Relaxed structures from a DFT study of O on N's site next to Si on Al's site in AlN (P63mc)

They can include metastable forms and reference structures, such as a clean host or a free molecule. Learned potentials proposed many of the starting structures, and made any amorphous part.

A periodic cell (Al149N149OSi, charge +2), relaxed in HSE06:
300
Lattice="15.5237 0 0 -7.7618 13.4439 0 0 0 14.9044" pbc="T T T"
N 0.001 1.793 1.894
N 3.114 1.812 1.898
N 6.198 1.812 1.898
N 9.311 1.793 1.894
N 12.418 1.793 1.894
N -1.552 4.483 1.894
N 1.551 4.481 1.895
N 7.761 4.481 1.895
N 10.864 4.483 1.894
N 4.656 4.597 1.946
N 3.204 7.112 1.946
N 6.108 7.112 1.946
N -3.106 7.171 1.895
N 0.021 7.17 1.898
N 9.291 7.17 1.898
N 1.563 9.84 1.898
N 7.75 9.84 1.898
N -4.661 9.857 1.896
N -1.55 9.857 1.896
N 4.656 9.859 1.895
N -6.21 12.547 1.895
N -0.002 12.547 1.895
N 3.103 12.546 1.894
N 6.21 12.546 1.894
N -3.106 12.551 1.896
Si 4.656 6.274 2.406
Al 1.55 0.896 2.478
Al 4.656 0.893 2.483
Al 7.762 0.896 2.478
Al 10.866 0.897 2.479
Al 13.97 0.897 2.479
Al -0.012 3.579 2.48
Al 3.077 3.585 2.483
Al 6.236 3.585 2.483
Al 9.325 3.579 2.48
Al 12.418 3.584 2.479
Al -1.554 6.273 2.478
Al 1.537 6.251 2.483
Al 7.775 6.251 2.483
Al 10.866 6.273 2.478
Al -3.106 8.964 2.481
Al -0.004 8.964 2.483
Al 3.117 8.987 2.483
Al 6.195 8.987 2.483
Al 9.316 8.964 2.483
Al -4.657 11.651 2.481
Al -1.554 11.651 2.481
Al 1.552 11.653 2.478
Al 4.656 11.665 2.48
Al 7.76 11.653 2.478
O 4.656 6.274 4.234
N 1.552 0.9 4.375
N 4.656 0.903 4.38
N 7.76 0.9 4.375
N 10.866 0.896 4.377
N 13.971 0.896 4.377
N 0.001 3.586 4.377
N 3.106 3.601 4.372
N 6.206 3.601 4.372
N 9.311 3.586 4.377
N 12.418 3.585 4.377
N -1.55 6.273 4.375
N 1.567 6.268 4.372
N 7.746 6.268 4.372
N 10.862 6.273 4.375
N -3.106 8.962 4.378
N 0.005 8.96 4.38
N 3.117 8.953 4.372
N 6.196 8.953 4.372
N 9.308 8.96 4.38
N 1.554 11.649 4.375
N 4.656 11.649 4.377
N 7.758 11.649 4.375
N -4.659 11.652 4.378
N -1.553 11.652 4.378
Al -0.004 1.79 4.968
Al 3.099 1.78 4.969
Al 6.213 1.78 4.969
Al 9.317 1.79 4.968
Al 12.418 1.793 4.966
Al 4.656 4.393 4.983
Al -1.557 4.48 4.968
Al 1.537 4.473 4.979
Al 7.776 4.473 4.979
Al 10.87 4.48 4.968
Al -3.106 7.171 4.965
Al -0.014 7.173 4.969
Al 3.027 7.215 4.983
Al 6.285 7.215 4.983
Al 9.327 7.173 4.969
Al -4.656 9.86 4.967
Al -1.556 9.86 4.967
Al 1.543 9.869 4.969
Al 4.656 9.876 4.979
Al 7.77 9.869 4.969
Al -6.21 12.548 4.965
Al -3.106 12.545 4.967
Al -0.001 12.548 4.965
Al 3.104 12.552 4.968
Al 6.209 12.552 4.968
N 4.656 4.504 6.838
N 3.123 7.159 6.838
N 6.189 7.159 6.838
N 0 1.794 6.863
N 3.106 1.801 6.861
N 6.206 1.801 6.861
N 9.312 1.794 6.863
N 12.418 1.793 6.863
N -1.552 4.482 6.863
N 1.553 4.482 6.865
N 7.759 4.482 6.865
N 10.864 4.482 6.863
N -3.106 7.169 6.861
N 0.007 7.168 6.861
N 9.305 7.168 6.861
N -4.66 9.858 6.863
N -1.551 9.858 6.863
N 1.558 9.853 6.861
N 4.656 9.857 6.865
N 7.755 9.853 6.861
N -6.211 12.548 6.861
N 0 12.548 6.861
N 3.104 12.546 6.863
N 6.208 12.546 6.863
N -3.106 12.55 6.863
Al 1.55 0.896 7.453
Al 4.656 0.895 7.454
Al 7.763 0.896 7.453
Al 10.866 0.897 7.452
Al 13.97 0.897 7.452
Al -0.006 3.582 7.456
Al 3.096 3.584 7.459
Al 6.216 3.584 7.459
Al 9.319 3.582 7.456
Al 12.418 3.584 7.452
Al -1.555 6.273 7.453
Al 1.547 6.268 7.459
Al 4.656 6.274 7.483
Al 7.766 6.268 7.459
Al 10.867 6.273 7.453
Al -3.106 8.963 7.451
Al -0.002 8.963 7.454
Al 3.106 8.97 7.459
Al 6.206 8.97 7.459
Al 9.314 8.963 7.454
Al -4.658 11.652 7.451
Al -1.553 11.652 7.451
Al 1.552 11.653 7.453
Al 4.656 11.658 7.456
Al 7.761 11.653 7.453
N 1.553 0.898 9.349
N 4.656 0.899 9.35
N 7.759 0.898 9.349
N 10.865 0.896 9.348
N 13.971 0.896 9.348
N 3.109 3.59 9.35
N 6.204 3.59 9.35
N 12.418 3.586 9.348
N -1.551 6.275 9.349
N 1.558 6.276 9.35
N 7.754 6.276 9.35
N 10.863 6.275 9.349
N -3.106 8.962 9.348
N 0.001 8.962 9.35
N 3.105 8.956 9.35
N 6.207 8.956 9.35
N 9.311 8.962 9.35
N 1.552 11.649 9.349
N 7.761 11.649 9.349
N -4.658 11.652 9.348
N -1.553 11.652 9.348
N 0.002 3.587 9.352
N 9.31 3.587 9.352
N 4.656 6.274 9.361
N 4.656 11.648 9.352
Al -0.001 1.791 9.936
Al 3.104 1.791 9.938
Al 6.208 1.791 9.938
Al 9.314 1.792 9.936
Al 12.418 1.793 9.934
Al -1.554 4.482 9.936
Al 1.551 4.481 9.941
Al 7.762 4.481 9.941
Al 10.867 4.482 9.936
Al -3.106 7.171 9.935
Al -0.003 7.171 9.938
Al 9.315 7.171 9.938
Al -4.657 9.86 9.934
Al -1.554 9.86 9.934
Al 1.55 9.86 9.938
Al 4.656 9.86 9.941
Al 7.763 9.86 9.938
Al -6.21 12.547 9.935
Al -3.106 12.547 9.934
Al -0.002 12.547 9.935
Al 3.103 12.549 9.936
Al 6.209 12.549 9.936
Al 4.656 4.477 9.951
Al 3.1 7.173 9.951
Al 6.212 7.173 9.951
N 0 1.793 11.834
N 3.104 1.796 11.838
N 6.208 1.796 11.838
N 9.312 1.793 11.834
N 12.418 1.793 11.832
N -1.553 4.482 11.834
N 1.554 4.483 11.843
N 4.656 4.481 11.848
N 7.758 4.483 11.843
N 10.865 4.482 11.834
N -3.106 7.17 11.834
N 0.002 7.169 11.838
N 3.103 7.171 11.848
N 6.209 7.171 11.848
N 9.311 7.169 11.838
N -4.659 9.859 11.833
N -1.553 9.859 11.833
N 1.554 9.857 11.838
N 4.656 9.856 11.843
N 7.758 9.857 11.838
N -6.211 12.548 11.834
N -3.106 12.549 11.833
N -0.001 12.548 11.834
N 3.103 12.547 11.834
N 6.209 12.547 11.834
Al 1.55 0.895 12.418
Al 4.656 0.893 12.418
Al 7.762 0.895 12.418
Al 10.867 0.897 12.416
Al 13.969 0.897 12.416
Al -0.005 3.583 12.417
Al 3.101 3.582 12.424
Al 6.211 3.582 12.424
Al 9.317 3.583 12.417
Al 12.418 3.584 12.416
Al -1.555 6.273 12.418
Al 1.547 6.274 12.424
Al 4.656 6.274 12.409
Al 7.765 6.274 12.424
Al 10.868 6.273 12.418
Al -3.106 8.963 12.417
Al -0.003 8.964 12.418
Al 3.102 8.967 12.424
Al 6.21 8.967 12.424
Al 9.316 8.964 12.418
Al -4.657 11.651 12.417
Al -1.554 11.651 12.417
Al 1.551 11.654 12.418
Al 4.656 11.656 12.417
Al 7.762 11.654 12.418
N 1.553 0.898 14.32
N 4.656 0.897 14.319
N 7.759 0.898 14.32
N 10.866 0.896 14.316
N 13.971 0.896 14.316
N 0 3.586 14.317
N 3.11 3.591 14.336
N 6.203 3.591 14.336
N 9.313 3.586 14.317
N 12.418 3.585 14.316
N -1.551 6.275 14.32
N 1.559 6.276 14.336
N 4.656 6.274 14.32
N 7.753 6.276 14.336
N 10.863 6.275 14.32
N -3.106 8.963 14.316
N 0 8.962 14.319
N 3.106 8.955 14.336
N 6.207 8.955 14.336
N 9.313 8.962 14.319
N 1.552 11.649 14.32
N 7.76 11.649 14.32
N -4.658 11.652 14.316
N -1.553 11.652 14.316
N 4.656 11.651 14.317
Al -0.003 1.791 14.899
Al 3.105 1.786 14.899
Al 6.208 1.786 14.899
Al 9.315 1.791 14.899
Al 12.418 1.793 14.899
Al -1.556 4.481 14.899
Al 1.543 4.476 14.898
Al 4.656 4.488 14.87
Al 7.77 4.476 14.898
Al 10.869 4.481 14.899
Al -3.106 7.172 14.899
Al -0.006 7.174 14.899
Al 3.109 7.167 14.87
Al 6.203 7.167 14.87
Al 9.318 7.174 14.899
Al -4.656 9.86 14.899
Al -1.556 9.86 14.899
Al 1.545 9.861 14.899
Al 4.656 9.869 14.898
Al 7.767 9.861 14.899
Al -6.209 12.547 14.899
Al -3.106 12.545 14.899
Al -0.002 12.547 14.899
Al 3.103 12.551 14.899
Al 6.209 12.551 14.899

A periodic cell (Al149N149OSi), relaxed in HSE06:
300
Lattice="15.5237 0 0 -7.7618 13.4439 0 0 0 14.9044" pbc="T T T"
Al 0.002 1.793 0.003
Al 9.316 1.79 0
Al 12.42 1.791 0.003
Al -1.55 4.481 0.007
Al 1.557 4.484 0.004
Al 10.869 4.48 0
Al -3.101 7.17 0.003
Al 0.01 7.168 0.014
Al 3.119 7.162 0.003
Al -4.657 9.858 -0.001
Al -1.552 9.858 0.006
Al 1.559 9.851 0.014
Al 4.657 9.853 0.004
Al -6.21 12.548 -0.001
Al -3.105 12.548 -0.001
Al 0.002 12.544 0.003
Al 3.106 12.545 0.007
Al 6.21 12.546 0.003
N 4.663 4.423 1.824
N 6.263 7.194 1.824
N 0.003 1.797 1.903
N 3.105 1.786 1.893
N 6.219 1.779 1.89
N 9.319 1.786 1.898
N 12.422 1.79 1.901
N -1.545 4.482 1.905
N 1.56 4.495 1.911
N 7.766 4.479 1.895
N 10.874 4.479 1.898
N 3.159 7.138 1.92
N -3.091 7.171 1.9
N 0.026 7.166 1.918
N 9.33 7.168 1.89
N 1.569 9.837 1.918
N 4.649 9.845 1.911
N -4.654 9.859 1.896
N -1.548 9.856 1.904
N 7.767 9.862 1.893
N -6.211 12.548 1.898
N -3.104 12.545 1.896
N 0.006 12.535 1.9
N 3.108 12.541 1.905
N 6.207 12.543 1.903
Al 4.756 6.216 2.343
Al 1.555 0.896 2.484
Al 4.663 0.895 2.479
Al 7.768 0.887 2.484
Al 10.871 0.891 2.487
Al 13.974 0.895 2.486
Al 0.009 3.591 2.49
Al 3.115 3.581 2.46
Al 6.219 3.574 2.494
Al 9.321 3.581 2.482
Al 12.425 3.584 2.487
Al -1.54 6.275 2.49
Al 1.588 6.284 2.514
Al 7.776 6.271 2.494
Al 10.878 6.273 2.484
Al 3.113 8.926 2.514
Al -3.104 8.963 2.486
Al 0.001 8.962 2.497
Al 6.218 8.955 2.46
Al 9.319 8.958 2.479
Al 1.558 11.64 2.49
Al 4.656 11.64 2.49
Al 7.763 11.649 2.484
Al -4.657 11.651 2.482
Al -1.552 11.65 2.486
O 5.326 5.887 3.982
N 1.557 0.905 4.381
N 4.656 0.892 4.379
N 7.778 0.872 4.382
N 10.877 0.884 4.385
N 13.977 0.893 4.384
N 6.251 3.505 4.392
N 0.025 3.608 4.39
N 3.128 3.616 4.361
N 9.336 3.572 4.378
N 12.434 3.582 4.385
N -1.543 6.278 4.387
N 7.852 6.277 4.392
N 10.896 6.271 4.382
N 1.579 6.352 4.445
N 3.05 8.9 4.445
N 6.194 8.927 4.361
N -3.11 8.966 4.385
N -0.021 8.975 4.395
N 9.318 8.965 4.379
N 1.553 11.64 4.388
N 4.65 11.618 4.39
N 7.757 11.642 4.381
N -4.662 11.654 4.38
N -1.558 11.654 4.385
Al 4.707 4.481 4.924
Al 7.779 4.471 4.95
Al 6.235 7.126 4.924
Al 0.006 1.802 4.966
Al 3.115 1.808 4.957
Al 6.225 1.755 4.975
Al 9.321 1.783 4.966
Al 12.424 1.79 4.969
Al -1.543 4.487 4.973
Al 1.584 4.512 4.981
Al 10.878 4.48 4.966
Al -3.097 7.173 4.972
Al -0.022 7.197 4.995
Al 9.354 7.175 4.975
Al 4.646 9.816 4.981
Al 7.753 9.842 4.957
Al -4.663 9.865 4.968
Al -1.57 9.869 4.978
Al 1.518 9.864 4.995
Al -6.214 12.55 4.965
Al -3.113 12.549 4.968
Al 0.001 12.538 4.972
Al 3.105 12.537 4.973
Al 6.204 12.537 4.966
Si 3.11 7.167 5.108
N 4.655 4.504 6.827
N 6.189 7.16 6.827
N -0.003 1.798 6.863
N 3.102 1.808 6.857
N 6.205 1.789 6.873
N 9.314 1.79 6.865
N 12.419 1.792 6.867
N -1.555 4.486 6.872
N 1.548 4.502 6.875
N 7.764 4.48 6.855
N 10.868 4.482 6.865
N -3.116 7.176 6.871
N -0.041 7.185 6.886
N 2.976 7.244 6.925
N 9.315 7.175 6.873
N -4.667 9.864 6.866
N -1.569 9.868 6.875
N 1.519 9.886 6.886
N 4.637 9.852 6.875
N 7.747 9.853 6.857
N 3.099 12.547 6.872
N 6.203 12.547 6.863
N -6.217 12.552 6.863
N -3.115 12.553 6.866
N -0.011 12.555 6.871
Al 1.551 0.903 7.445
Al 4.65 0.902 7.449
Al 3.106 3.601 7.44
Al 6.206 3.593 7.43
Al 9.314 3.585 7.444
Al 4.605 6.304 7.388
Al 7.753 6.272 7.43
Al 6.196 8.953 7.44
Al 9.306 8.965 7.449
Al 7.755 11.649 7.445
Al 7.759 0.901 7.456
Al 10.866 0.898 7.454
Al 13.971 0.896 7.45
Al -0.003 3.588 7.453
Al 12.417 3.585 7.454
Al -1.577 6.276 7.466
Al 1.483 6.283 7.496
Al 10.86 6.274 7.456
Al -3.118 8.967 7.458
Al -0.023 8.975 7.474
Al 3.061 9.018 7.496
Al -4.665 11.656 7.452
Al -1.563 11.66 7.458
Al 1.538 11.672 7.466
Al 4.653 11.652 7.453
N 1.549 0.9 9.344
N 4.65 0.899 9.346
N 13.97 0.897 9.349
N 3.1 3.593 9.339
N 6.2 3.592 9.333
N 9.313 3.585 9.343
N 4.633 6.287 9.31
N 7.751 6.278 9.333
N 6.2 8.962 9.339
N 9.308 8.967 9.346
N -4.663 11.654 9.349
N 7.757 11.652 9.344
N 7.76 0.9 9.352
N 10.865 0.897 9.352
N -0.005 3.586 9.351
N 12.417 3.585 9.352
N -1.563 6.275 9.362
N 1.529 6.276 9.378
N 10.862 6.273 9.352
N -3.113 8.965 9.356
N -0.011 8.969 9.369
N 3.091 8.982 9.378
N -1.559 11.657 9.356
N 1.545 11.66 9.362
N 4.653 11.654 9.351
Al -0.003 1.794 9.936
Al 3.101 1.798 9.928
Al 6.204 1.798 9.924
Al 9.313 1.795 9.936
Al 12.418 1.793 9.938
Al -1.557 4.482 9.943
Al 1.545 4.48 9.941
Al 4.651 4.495 9.916
Al 7.758 4.483 9.917
Al 10.863 4.481 9.936
Al -3.114 7.173 9.944
Al 3.091 7.178 9.934
Al 6.194 7.168 9.916
Al 9.306 7.172 9.924
Al -4.665 9.862 9.937
Al -1.564 9.865 9.947
Al 4.654 9.865 9.941
Al 7.755 9.859 9.928
Al 6.207 12.549 9.936
Al -6.215 12.55 9.932
Al -3.112 12.552 9.937
Al -0.007 12.554 9.944
Al 3.102 12.551 9.943
Al -0.018 7.177 9.958
Al 1.537 9.871 9.958
N -0.002 1.794 11.835
N 3.102 1.792 11.825
N 6.208 1.791 11.822
N 9.315 1.792 11.834
N 12.419 1.792 11.836
N -1.553 4.482 11.841
N 1.548 4.482 11.836
N 4.655 4.484 11.82
N 7.765 4.479 11.813
N 10.867 4.481 11.834
N -3.106 7.171 11.841
N 3.103 7.171 11.834
N 6.206 7.17 11.82
N 9.315 7.172 11.822
N -4.66 9.861 11.834
N -1.556 9.861 11.844
N 4.654 9.862 11.836
N 7.76 9.861 11.825
N -6.213 12.549 11.831
N -3.108 12.549 11.834
N -0.002 12.547 11.841
N 3.103 12.547 11.841
N 6.207 12.548 11.835
N -0.005 7.174 11.852
N 1.547 9.861 11.852
Al 1.551 0.897 12.418
Al 4.656 0.899 12.414
Al 7.761 0.898 12.418
Al 10.866 0.897 12.423
Al 13.971 0.896 12.423
Al -0.001 3.585 12.426
Al 3.101 3.584 12.407
Al 6.214 3.583 12.398
Al 9.313 3.585 12.417
Al 12.418 3.585 12.423
Al -1.555 6.274 12.432
Al 1.552 6.275 12.424
Al 4.656 6.274 12.412
Al 7.765 6.27 12.398
Al 10.864 6.274 12.418
Al -3.109 8.964 12.425
Al -0.005 8.965 12.436
Al 3.103 8.962 12.424
Al 6.208 8.967 12.407
Al 9.312 8.962 12.414
Al -4.661 11.653 12.419
Al -1.556 11.654 12.425
Al 1.551 11.653 12.432
Al 4.656 11.652 12.426
Al 7.76 11.652 12.418
N 1.551 0.895 14.316
N 4.659 0.896 14.312
N 7.766 0.89 14.316
N 10.869 0.893 14.321
N 13.973 0.895 14.322
N 0.003 3.587 14.325
N 3.096 3.578 14.3
N 6.224 3.574 14.29
N 9.318 3.582 14.316
N 12.423 3.584 14.321
N -1.545 6.274 14.33
N 1.562 6.275 14.325
N 4.669 6.267 14.312
N 7.778 6.266 14.29
N 10.874 6.272 14.316
N -3.104 8.963 14.322
N 0.003 8.961 14.334
N 3.108 8.953 14.325
N 6.211 8.974 14.3
N 9.315 8.961 14.312
N -1.552 11.65 14.322
N 1.556 11.644 14.33
N 4.657 11.647 14.325
N -4.658 11.652 14.318
N 7.762 11.653 14.316
Al 3.105 1.789 14.898
Al 6.215 1.789 14.9
Al 4.664 4.452 14.857
Al 7.764 4.48 14.899
Al 6.238 7.178 14.857
Al 9.32 7.167 14.9
Al 7.765 9.86 14.898

A periodic cell (Al149N149OSi, charge -1, net moment 1 μB), relaxed in HSE06:
300
Lattice="15.5237 0 0 -7.7618 13.4439 0 0 0 14.9044" pbc="T T T"
Al 0.001 1.795 0.006
Al 6.213 1.795 0.003
Al 9.313 1.793 0.006
Al 12.419 1.793 0.007
Al -1.55 4.481 0.01
Al 1.555 4.485 0
Al 7.757 4.484 0.004
Al 10.865 4.482 0.006
Al -3.103 7.169 0.006
Al 0.008 7.168 0.009
Al 9.313 7.166 0.003
Al -4.658 9.858 0
Al -1.552 9.858 0.006
Al 1.558 9.852 0.009
Al 4.655 9.854 0
Al -6.211 12.548 0
Al -3.105 12.549 0
Al 0.001 12.546 0.006
Al 3.106 12.546 0.01
Al 6.208 12.546 0.006
N 4.648 4.417 1.797
N 6.261 7.21 1.797
N 0.001 1.799 1.905
N 3.101 1.777 1.881
N 6.214 1.791 1.898
N 9.315 1.792 1.903
N 12.419 1.792 1.903
N -1.547 4.482 1.906
N 1.557 4.496 1.899
N 7.751 4.487 1.904
N 10.868 4.481 1.903
N 3.154 7.142 1.897
N -3.097 7.17 1.902
N 0.02 7.169 1.906
N 9.318 7.167 1.898
N 1.563 9.842 1.906
N 4.647 9.847 1.899
N -4.655 9.859 1.896
N -1.551 9.858 1.901
N 7.773 9.869 1.881
N -6.211 12.548 1.896
N -3.104 12.545 1.896
N 0.004 12.54 1.902
N 3.106 12.542 1.906
N 6.204 12.544 1.905
Al 4.753 6.218 2.292
Al 1.554 0.896 2.485
Al 4.66 0.898 2.483
Al 7.76 0.895 2.491
Al 10.866 0.893 2.491
Al 13.972 0.895 2.49
Al 0.014 3.597 2.5
Al 3.109 3.575 2.454
Al 6.194 3.595 2.523
Al 9.306 3.59 2.491
Al 12.422 3.587 2.491
Al -1.539 6.277 2.492
Al 1.588 6.289 2.518
Al 7.746 6.282 2.523
Al 10.867 6.276 2.491
Al 3.109 8.924 2.518
Al -3.104 8.963 2.488
Al 0.001 8.962 2.495
Al 6.22 8.963 2.454
Al 9.315 8.959 2.482
Al 1.556 11.638 2.492
Al 4.653 11.632 2.5
Al 7.763 11.65 2.485
Al -4.658 11.652 2.483
Al -1.552 11.651 2.488
O 5.349 5.874 3.901
N 3.114 3.57 4.338
N 6.227 8.961 4.338
N 1.554 0.897 4.382
N 4.656 0.884 4.38
N 7.769 0.88 4.387
N 10.872 0.886 4.388
N 13.976 0.893 4.387
N 6.209 3.53 4.417
N 0.036 3.617 4.397
N 9.319 3.582 4.385
N 12.431 3.585 4.388
N -1.545 6.281 4.388
N 7.809 6.301 4.417
N 10.884 6.276 4.387
N 1.582 6.368 4.419
N 3.038 8.89 4.419
N -3.11 8.966 4.386
N -0.028 8.978 4.391
N 9.324 8.97 4.38
N 1.549 11.641 4.388
N 4.648 11.604 4.397
N 7.762 11.649 4.382
N -4.66 11.653 4.381
N -1.558 11.654 4.386
Al 4.608 4.578 4.943
Al 6.101 7.164 4.943
Al 0.011 1.81 4.964
Al 3.114 1.801 4.955
Al 6.211 1.777 4.978
Al 9.313 1.79 4.967
Al 12.422 1.79 4.969
Al -1.535 4.489 4.971
Al 1.632 4.547 4.979
Al 7.744 4.491 4.958
Al 10.868 4.483 4.967
Al -3.099 7.173 4.972
Al 0 7.196 4.982
Al 9.328 7.176 4.978
Al 1.53 9.846 4.982
Al 4.639 9.757 4.979
Al 7.759 9.846 4.955
Al -4.66 9.863 4.969
Al -1.567 9.867 4.977
Al -6.213 12.55 4.966
Al -3.11 12.548 4.969
Al 0 12.541 4.972
Al 3.107 12.528 4.971
Al 6.2 12.529 4.964
Si 3.249 7.087 5.149
N -0.001 1.796 6.864
N 3.103 1.802 6.859
N 6.209 1.779 6.879
N 9.316 1.789 6.867
N 12.419 1.792 6.868
N -1.554 4.485 6.871
N 1.552 4.495 6.881
N 4.669 4.485 6.87
N 7.77 4.477 6.867
N 10.871 4.481 6.867
N -3.111 7.175 6.871
N -0.031 7.181 6.881
N 6.212 7.157 6.87
N 9.325 7.176 6.879
N -4.662 9.864 6.868
N -1.565 9.866 6.876
N 1.527 9.88 6.881
N 4.645 9.853 6.881
N 7.753 9.855 6.859
N -6.214 12.55 6.865
N -3.112 12.549 6.868
N 3.101 12.547 6.871
N 6.206 12.547 6.864
N -0.008 12.55 6.871
N 3.001 7.23 6.956
Al 1.553 0.902 7.444
Al 4.652 0.9 7.449
Al 13.972 0.895 7.447
Al 0.002 3.588 7.446
Al 3.113 3.6 7.444
Al 6.212 3.585 7.433
Al 9.315 3.584 7.444
Al 4.622 6.294 7.402
Al 7.763 6.271 7.433
Al 6.201 8.948 7.444
Al 9.308 8.964 7.449
Al 4.655 11.648 7.446
Al 7.757 11.648 7.444
Al 7.761 0.897 7.454
Al 10.867 0.895 7.452
Al 12.42 3.585 7.452
Al -1.568 6.276 7.459
Al 1.499 6.277 7.486
Al 10.866 6.273 7.454
Al -3.114 8.965 7.457
Al -0.014 8.971 7.466
Al 3.075 9.006 7.486
Al -4.662 11.654 7.452
Al -1.56 11.657 7.457
Al 1.542 11.663 7.459
N 1.549 0.898 9.344
N 4.652 0.896 9.348
N 13.97 0.897 9.348
N -0.006 3.584 9.349
N 3.1 3.587 9.347
N 6.211 3.584 9.343
N 9.32 3.582 9.345
N 4.642 6.282 9.329
N 7.763 6.273 9.343
N 6.206 8.965 9.347
N 9.312 8.967 9.348
N 4.655 11.656 9.349
N 7.759 11.653 9.344
N 7.764 0.896 9.353
N 10.867 0.897 9.352
N 12.419 3.584 9.352
N -1.561 6.275 9.359
N 1.53 6.274 9.376
N 10.868 6.272 9.353
N -3.11 8.964 9.356
N -0.009 8.967 9.364
N 3.093 8.982 9.376
N -4.66 11.653 9.35
N -1.556 11.655 9.356
N 1.547 11.658 9.359
Al -0.003 1.794 9.932
Al 3.102 1.794 9.927
Al 6.208 1.794 9.925
Al 9.315 1.794 9.936
Al 12.419 1.792 9.937
Al -1.555 4.481 9.939
Al 1.546 4.479 9.935
Al 4.657 4.489 9.912
Al 7.764 4.48 9.918
Al 10.866 4.48 9.936
Al -3.111 7.171 9.942
Al 3.095 7.175 9.925
Al 6.202 7.166 9.912
Al 9.312 7.17 9.924
Al -4.662 9.861 9.936
Al -1.56 9.863 9.943
Al 4.656 9.865 9.935
Al 7.759 9.86 9.927
Al -6.213 12.55 9.93
Al 3.104 12.549 9.939
Al 6.207 12.549 9.932
Al -3.109 12.551 9.936
Al -0.004 12.552 9.942
Al -0.014 7.175 9.951
Al 1.541 9.868 9.951
N -0.003 1.793 11.832
N 3.102 1.787 11.824
N 6.21 1.786 11.822
N 9.315 1.792 11.836
N 12.419 1.792 11.837
N -1.554 4.482 11.838
N 1.546 4.481 11.83
N 4.657 4.48 11.818
N 7.768 4.477 11.814
N 10.867 4.481 11.836
N -3.105 7.171 11.84
N -0.006 7.174 11.846
N 3.102 7.171 11.827
N 6.21 7.171 11.818
N 9.32 7.172 11.822
N -4.658 9.861 11.834
N -1.556 9.861 11.84
N 1.546 9.862 11.846
N 4.654 9.865 11.83
N 7.765 9.863 11.824
N -6.211 12.549 11.829
N -3.107 12.547 11.834
N -0.001 12.547 11.84
N 3.103 12.549 11.838
N 6.207 12.549 11.832
Al 1.55 0.896 12.416
Al 4.658 0.898 12.414
Al 7.761 0.897 12.422
Al 10.866 0.897 12.425
Al 13.971 0.896 12.423
Al -0.002 3.585 12.423
Al 3.099 3.582 12.398
Al 6.217 3.581 12.394
Al 9.313 3.586 12.422
Al 12.418 3.585 12.425
Al -1.555 6.274 12.429
Al 1.552 6.274 12.415
Al 4.657 6.273 12.4
Al 7.768 6.269 12.394
Al 10.865 6.274 12.422
Al -3.107 8.963 12.424
Al -0.004 8.965 12.431
Al 3.104 8.963 12.415
Al 6.209 8.969 12.398
Al 9.313 8.961 12.414
Al -4.66 11.653 12.419
Al -1.554 11.653 12.424
Al 1.551 11.653 12.429
Al 4.656 11.652 12.423
Al 7.76 11.653 12.416
N 1.547 0.894 14.312
N 4.66 0.896 14.311
N 7.764 0.893 14.319
N 10.867 0.895 14.323
N 13.971 0.896 14.323
N 0 3.586 14.321
N 3.089 3.574 14.286
N 6.225 3.574 14.283
N 9.314 3.585 14.321
N 12.42 3.585 14.323
N -1.548 6.273 14.326
N 1.558 6.275 14.313
N 4.668 6.267 14.301
N 7.779 6.266 14.283
N 10.871 6.273 14.319
N -3.104 8.962 14.321
N 0.001 8.962 14.326
N 3.106 8.957 14.313
N 6.211 8.981 14.286
N 9.316 8.96 14.311
N 1.554 11.648 14.326
N -4.658 11.652 14.317
N -1.552 11.651 14.321
N 4.656 11.651 14.321
N 7.761 11.657 14.312
Al 4.659 4.448 14.841
Al 6.239 7.184 14.841
Al 3.103 1.788 14.893
Al 3.115 7.164 14.895
Al 7.765 9.862 14.893
